Relaxed structures from a DFT study of the 180° domain wall on (11-20) in wurtzite GaN

They can include metastable forms and reference structures, such as a clean host or a free molecule. Learned potentials proposed many of the starting structures, and made any amorphous part.

The unit cell (GaN), relaxed in r2SCAN+rVV10:
{"group": "P6_3mc", "cell": {"a": 3.113, "c": 5.225}, "sites": [["Ga", "2b", "1/3", "2/3", 0.0643], ["N", "2b", "1/3", "2/3", 0.4357]]}

The unit cell (GaN), relaxed in LDA:
{"group": "P6_3mc", "cell": {"a": 3.09, "c": 5.191}, "sites": [["Ga", "2b", "1/3", "2/3", 0.0645], ["N", "2b", "1/3", "2/3", 0.4355]]}

The unit cell (GaN), relaxed in HSE06:
{"group": "P6_3mc", "cell": {"a": 3.121, "c": 5.229}, "sites": [["Ga", "2b", "1/3", "2/3", 0.064], ["N", "2b", "1/3", "2/3", 0.436]]}

The unit cell (GaN), relaxed in r2SCAN:
{"group": "P6_3mc", "cell": {"a": 3.12, "c": 5.234}, "sites": [["Ga", "2b", "1/3", "2/3", 0.0642], ["N", "2b", "1/3", "2/3", 0.4358]]}

The unit cell (GaN), relaxed in PBEsol:
{"group": "P6_3mc", "cell": {"a": 3.119, "c": 5.236}, "sites": [["Ga", "2b", "1/3", "2/3", 0.0643], ["N", "2b", "1/3", "2/3", 0.4357]]}
